Relaxed crystal structures

Yb2Cr2C3 (C2/m), relaxed in r2SCAN:
{"group": "C2/m", "cell": {"a": 10.196, "b": 3.473, "c": 5.483, "beta": 106.07}, "sites": [["Yb", "4i", 0.3975, 0, 0.6854], ["Cr", "4i", 0.1579, 0, 0.8958], ["C", "2a", 0, 0, 0], ["C", "4i", 0.3017, 0, 0.2229]]}
